Relaxed surfaces of ZrW2N4 (P-31m)

Miller indices refer to the conventional cell with roughly a = 5.0 Å, c = 10.8 Å. A slab's termination, or an adsorbate's site, needn't be the most stable one. Unless it was free, the lattice is the bulk crystal's, which may come from another functional.

A (0001) slab (12 N, 6 W and 3 Zr atoms), relaxed in r2SCAN:
21
Lattice="5.0649 0 0 -2.5325 4.3864 0 0 0 25.7778" pbc="T T F"
Zr 2.532 1.462 7.807
N 1.685 0.012 8.902
N 4.212 1.453 8.902
N 1.701 2.921 8.902
W 0.823 1.478 10.201
W -1.664 2.935 10.201
W 0.841 4.36 10.201
N 1.659 0.017 11.421
N 4.221 1.428 11.421
N 1.718 2.941 11.421
Zr 0 0 12.889
N 0.814 1.445 14.357
N -1.688 2.959 14.357
N 0.874 4.369 14.357
W 1.691 0.026 15.577
W 4.197 1.452 15.577
W 1.71 2.909 15.577
N 0.832 1.465 16.876
N -1.68 2.933 16.876
N 0.848 4.374 16.876
Zr 0 2.924 17.971

A (0001) slab (12 N, 6 W and 3 Zr atoms), relaxed in r2SCAN with the first 11 atoms held:
21
Lattice="5.0649 0 0 -2.5325 4.3864 0 0 0 24.3137" pbc="T T F"
N 3.382 0 10.036
N 0.841 1.457 10.036
N -1.691 2.929 10.036
Zr 2.532 1.462 11.425
Zr 0 2.924 11.425
N 1.683 0 12.813
N -0.841 1.457 12.813
N 1.691 2.929 12.813
W 3.374 0 14.113
W 0.846 1.465 14.113
W -1.687 2.922 14.113
N 3.362 0 7.598
N 0.852 1.475 7.598
N -1.681 2.911 7.598
W 1.668 0 8.697
W -0.834 1.445 8.697
W 1.698 2.941 8.697
N 1.672 0 15.398
N -0.836 1.448 15.398
N 1.696 2.938 15.398
Zr 0 0 16.578

A (10-12) slab (48 N, 24 W and 12 Zr atoms), relaxed in r2SCAN with the first 31 atoms held:
84
Lattice="5.0649 0 0 0 13.8968 0 0 0 28.544" pbc="T T F"
N 4.215 2.487 11.968
N 3.406 9.494 12.016
Zr 0 0.487 12.226
N 1.703 5.361 12.455
N 0.841 12.381 12.487
W 0.841 3.495 12.789
W 1.691 10.453 12.797
N 1.691 1.567 13.098
N 0.829 8.587 13.13
Zr 2.532 13.461 13.36
N 4.191 4.454 13.569
N 3.382 11.461 13.617
W 3.378 2.571 13.925
W 4.219 9.529 13.932
N 4.224 0.638 14.24
N 3.362 7.632 14.304
Zr 2.532 5.59 14.494
N 1.703 3.547 14.684
N 0.841 10.541 14.747
W 0.846 1.651 15.055
W 1.687 8.609 15.063
N 0.874 6.725 15.418
N 1.683 13.615 15.37
Zr 2.532 11.615 15.628
N 4.235 2.592 15.857
N 3.374 9.612 15.889
W 3.374 0.726 16.191
W 4.224 7.684 16.198
N 3.362 5.818 16.532
N 4.224 12.695 16.5
Zr 0 10.692 16.762
N 1.777 9.011 7.647
N 3.213 12.993 7.606
N 1.086 2.093 7.986
Zr 2.36 11 8.038
W 1.794 0.263 8.414
W 1.08 7.535 8.446
N 1.721 5.532 8.47
N 0.83 12.255 8.646
Zr 2.372 3.543 8.673
N 4.367 7.916 8.978
N 3.311 1.231 9.149
W 4.195 13.175 9.396
W 3.413 6.31 9.514
N 4.21 4.383 9.618
Zr 4.952 2.292 9.769
N 3.337 11.283 9.798
N 0.824 0.337 10.248
N 1.763 7.316 10.301
W 0.86 5.353 10.53
W 1.661 12.29 10.578
N 1.681 3.444 10.739
N 0.817 10.392 10.917
Zr 0.003 8.315 11.178
N 4.231 6.292 11.368
N 3.375 13.281 11.365
W 3.384 4.398 11.651
W 4.222 11.359 11.687
N 1.67 1.686 16.972
N 0.83 8.684 17.032
W 1.685 6.782 17.336
W 0.85 13.692 17.317
N 1.729 11.752 17.608
N 0.844 4.877 17.671
Zr 0.028 2.821 17.801
N 4.242 0.785 18.093
N 3.353 7.756 18.241
W 4.194 5.849 18.442
W 3.387 12.818 18.445
N 4.2 10.843 18.687
N 3.4 3.932 18.795
Zr 0.049 8.875 19.167
N 1.734 13.652 19.201
N 0.819 6.827 19.341
W 1.626 4.895 19.536
W 0.921 11.902 19.544
N 0.746 3.161 19.959
N 1.671 9.953 19.951
Zr 2.602 7.76 20.319
W 4.285 4.072 20.511
N 3.313 5.831 20.488
W 3.368 10.828 20.483
N 4.425 12.427 20.603
N 3.986 9.04 21.051

A (10-11) slab (36 N, 18 W and 9 Zr atoms), relaxed in r2SCAN:
63
Lattice="5.0649 0 0 2.5325 11.6362 0 0 0 27.8747" pbc="T T F"
W 3.296 6.39 7.743
N 1.775 7.431 8.007
N 4.279 4.71 8.258
N 3.611 1.39 8.69
W 5.965 5.884 8.908
Zr 4.964 2.884 8.996
N 3.276 10.253 9.215
N 4.185 7.023 9.337
N 1.695 4.075 9.624
W 6.872 11.462 9.673
Zr 2.508 8.396 10.002
N 0.784 1.018 10.112
W 3.391 5.28 10.22
Zr 2.445 2.148 10.376
N 5.937 9.757 10.426
N 1.67 6.419 10.683
N 4.221 3.513 10.949
W 4.216 10.828 10.923
N 3.375 0.426 11.411
W 5.903 4.691 11.538
N 3.369 9.14 11.812
N 4.234 5.839 12.046
W 6.746 10.285 12.295
N 1.706 2.97 12.372
N 3.377 11.474 12.764
W 3.38 4.156 12.877
Zr 2.523 1.157 13.213
N 5.9 8.585 13.195
N 1.656 5.301 13.356
W 4.225 9.735 13.64
N 4.228 2.408 13.748
Zr 5.065 6.676 13.937
N 5.901 10.944 14.126
W 0.84 3.616 14.234
N 3.409 8.05 14.519
Zr 5.074 0.558 14.662
N 4.23 4.767 14.68
W 6.75 9.195 14.998
N 1.688 1.878 15.111
N 3.359 10.382 15.503
W 3.384 3.067 15.58
N 5.896 7.512 15.829
N 1.696 4.212 16.062
W 4.227 8.66 16.336
N 4.223 1.289 16.464
N 5.909 9.839 16.925
W 0.849 2.524 16.952
N 3.395 6.933 17.192
N 4.193 3.595 17.449
Zr 2.62 11.203 17.498
W 6.739 8.072 17.655
N 1.748 0.697 17.763
Zr 2.557 4.955 17.873
W 3.258 1.889 18.202
N 3.37 9.276 18.25
N 5.945 6.329 18.538
N 1.789 3.098 18.659
Zr 5.166 10.468 18.878
W 4.165 7.468 18.967
N 3.986 0.325 19.184
N 5.851 8.641 19.617
N 3.29 5.921 19.868
W 1.769 6.962 20.131
